Relaxed structures from a DFT study of the etch step *AlBr2 + HBr(g) → *AlBr2-Br + H (on 1 N) (HBr splitting its H-Br bond; once the site has reacted with 2 HBr) on bare AlN(10-10)

They can include metastable forms, forms that only their symmetry keeps from distorting, and reference structures, such as a clean host or a free molecule. Many lattices were held, and may come from another functional. Learned potentials proposed many of the starting structures, and made any amorphous part.

A slab (48 Al, 2 Br, 2 H and 48 N atoms), relaxed in r2SCAN+rVV10 with the first 48 atoms held:
100
Lattice="10.556 0 0 -4.6852 8.7729 0 0 0 25" pbc="T T F"
N 8.3 0.931 6.001
N 0.482 2.393 6
N 3.22 3.856 6
N 5.958 5.318 6
N -1.861 6.78 6
N 0.877 8.242 6
Al 1.306 0.851 6.201
Al 4.044 2.313 6.201
Al 6.782 3.775 6.202
Al -1.037 5.237 6.201
Al 1.701 6.699 6.201
Al 4.439 8.161 6.201
Al 6.656 0.716 6.763
N 3.024 0.928 6.84
Al -1.162 2.178 6.763
N 5.762 2.39 6.84
Al 1.576 3.64 6.763
N -2.057 3.853 6.84
Al 4.313 5.102 6.763
N 0.681 5.315 6.84
Al -3.505 6.564 6.763
N 3.419 6.777 6.84
Al -0.767 8.026 6.763
N -4.399 8.239 6.84
N 6.92 0.221 8.64
N -0.898 1.683 8.64
N 1.84 3.146 8.64
N 4.577 4.608 8.64
N -3.241 6.07 8.64
N -0.503 7.532 8.64
Al -0.009 0.019 8.68
Al 2.728 1.482 8.68
Al 5.466 2.944 8.681
Al -2.352 4.406 8.681
Al 0.386 5.868 8.68
Al 3.124 7.33 8.68
Al 5.277 0.003 9.512
N 1.644 0.218 9.535
Al 8.015 1.465 9.512
N 4.381 1.68 9.535
Al 0.197 2.927 9.512
N 7.119 3.143 9.536
Al 2.934 4.389 9.512
N -0.699 4.605 9.535
Al 5.673 5.851 9.512
N 2.039 6.067 9.535
Al -2.146 7.314 9.512
N 4.777 7.529 9.535
Al 1.363 0.743 11.33
N 8.292 0.953 11.327
Al 4.107 2.2 11.343
N 0.472 2.413 11.312
Al 6.84 3.659 11.343
N 3.205 3.874 11.326
Al -0.979 5.129 11.33
N 5.949 5.34 11.327
Al 1.763 6.586 11.343
N -1.871 6.799 11.312
Al 4.498 8.046 11.342
N 0.863 8.261 11.327
Al 6.638 0.749 12.189
N 3 0.947 12.21
Al -1.168 2.216 12.191
N 5.748 2.416 12.219
Al 1.547 3.665 12.19
N -2.06 3.883 12.211
Al 4.295 5.135 12.188
N 0.658 5.334 12.211
Al -3.51 6.602 12.191
N 3.405 6.803 12.219
Al -0.796 8.052 12.19
N -4.403 8.269 12.211
N 6.932 0.198 14.032
Al 2.775 1.488 14.03
N -0.876 1.679 14.004
N 1.831 3.124 14.002
Al 8.172 4.371 14.03
N 4.59 4.585 14.032
Al 0.432 5.874 14.03
N -3.219 6.065 14.004
N -0.511 7.511 14.002
Al 5.83 8.757 14.03
Al 5.485 2.908 14.102
Al 3.142 7.294 14.103
Al 5.206 0.103 14.671
Al 7.972 1.579 14.671
Al 2.863 4.489 14.671
Al 5.629 5.966 14.67
N 1.654 0.199 14.819
N 4.384 1.656 14.846
N 7.138 3.126 14.846
N -0.689 4.585 14.819
N 2.041 6.042 14.847
N 4.795 7.513 14.847
Al 0.193 2.937 14.897
Al -2.15 7.323 14.897
H 1.505 0.479 15.795
H -0.838 4.866 15.795
Br 0.464 2.447 17.14
Br -1.875 6.833 17.14
